Relaxed crystal structures

NaCe(SO4)2·H2O (P32), relaxed in r2SCAN+U:
{"group": "P3_2", "cell": {"a": 6.993, "c": 12.927}, "sites": [["Na", "3a", 0.0067, 0.472, 0], ["Ce", "3a", 0.4359, 0.0163, 0.8365], ["H", "3a", 0.011, 0.0951, 0.8424], ["H", "3a", 0.0953, 0.0767, 0.5819], ["S", "3a", 0.0171, 0.4419, 0.2577], ["S", "3a", 0.4561, 0.0098, 0.0814], ["O", "3a", 0.0883, 0.0256, 0.8727], ["O", "3a", 0.1113, 0.6372, 0.8173], ["O", "3a", 0.116, 0.6292, 0.3312], ["O", "3a", 0.1438, 0.4114, 0.6825], ["O", "3a", 0.1866, 0.4171, 0.2019], ["O", "3a", 0.3584, 0.1183, 0.6551], ["O", "3a", 0.3926, 0.1431, 0.1472], ["O", "3a", 0.5196, 0.3646, 0.3424], ["O", "3a", 0.5299, 0.4085, 0.8467]]}

Ce8Gd2O19 (P-4m2), relaxed in r2SCAN+U:
{"group": "P-4m2", "cell": {"a": 3.847, "c": 27.228}, "sites": [["Ce", "2g", 0, 0.5, 0.0499], ["Ce", "2g", 0, 0.5, 0.2497], ["Ce", "2g", 0, 0.5, 0.6502], ["Ce", "2g", 0, 0.5, 0.8502], ["Gd", "2g", 0, 0.5, 0.4443], ["O", "1a", 0, 0, 0], ["O", "1b", 0.5, 0.5, 0], ["O", "1c", 0.5, 0.5, 0.5], ["O", "2e", 0, 0, 0.1004], ["O", "2e", 0, 0, 0.2011], ["O", "2e", 0, 0, 0.3027], ["O", "2e", 0, 0, 0.4063], ["O", "2f", 0.5, 0.5, 0.0993], ["O", "2f", 0.5, 0.5, 0.1984], ["O", "2f", 0.5, 0.5, 0.2969], ["O", "2f", 0.5, 0.5, 0.3946]]}

Sr2CeMnO6 (P21/c), relaxed in r2SCAN+U:
{"group": "P2_1/c", "cell": {"a": 5.761, "b": 5.744, "c": 9.921, "beta": 125.07}, "sites": [["Sr", "4e", 0.258, 0.0241, 0.7519], ["Ce", "2a", 0, 0, 0], ["Mn", "2d", 0.5, 0, 0.5], ["O", "4e", 0.2046, 0.0108, 0.2687], ["O", "4e", 0.2766, 0.7059, 0.0341], ["O", "4e", 0.3311, 0.2393, 0.034]]}

Li2CeMnO4 (I-4m2), relaxed in r2SCAN+U:
{"group": "I-4m2", "cell": {"a": 4.511, "c": 8.981}, "sites": [["Li", "2a", 0, 0, 0], ["Li", "2c", 0, 0.5, 0.25], ["Ce", "2b", 0, 0, 0.5], ["Mn", "2d", 0, 0.5, 0.75], ["O", "4e", 0, 0, 0.2538], ["O", "4f", 0, 0.5, 0.5065]]}

Ce2AlVO6 (P21/c), relaxed in r2SCAN+U:
{"group": "P2_1/c", "cell": {"a": 5.449, "b": 5.483, "c": 9.367, "beta": 125.27}, "sites": [["Ce", "4e", 0.2451, 0.0235, 0.7508], ["Al", "2a", 0, 0, 0], ["V", "2d", 0.5, 0, 0.5], ["O", "4e", 0.1835, 0.2249, 0.4663], ["O", "4e", 0.2301, 0.7111, 0.4628], ["O", "4e", 0.3106, 0.0089, 0.2448]]}

Ba2CeMnO5 (Cmc21), relaxed in r2SCAN+U:
{"group": "Cmc2_1", "cell": {"a": 3.596, "b": 14.79, "c": 11.241}, "sites": [["Ba", "4a", 0, 0.1081, 0], ["Ba", "4a", 0, 0.1261, 0.4054], ["Ce", "4a", 0, 0.2127, 0.6937], ["Mn", "4a", 0, 0.4895, 0.2259], ["O", "4a", 0, 0.0588, 0.6643], ["O", "4a", 0, 0.2824, 0.0666], ["O", "4a", 0, 0.2963, 0.3191], ["O", "4a", 0, 0.3647, 0.6967], ["O", "4a", 0, 0.5002, 0.9053]]}

Ba2CeMnO5 (P21/c), relaxed in r2SCAN+U:
{"group": "P2_1/n", "cell": {"a": 12.51, "b": 6.168, "c": 8.171, "beta": 88.49}, "sites": [["Ba", "4e", 0.3532, 0.77, 0.5164], ["Ba", "4e", 0.3843, 0.7622, 1.0057], ["Ce", "4e", 0.3738, 0.2525, 0.2657], ["Mn", "4e", 0.5949, 0.7353, 0.2556], ["O", "4e", 0.2186, 0.0599, 0.2441], ["O", "4e", 0.5269, 0.436, 0.2652], ["O", "4e", 0.4712, -0.0472, 0.276], ["O", "4e", 0.3247, 0.2267, 0.5397], ["O", "4e", 0.3691, 0.2344, -0.0139]]}
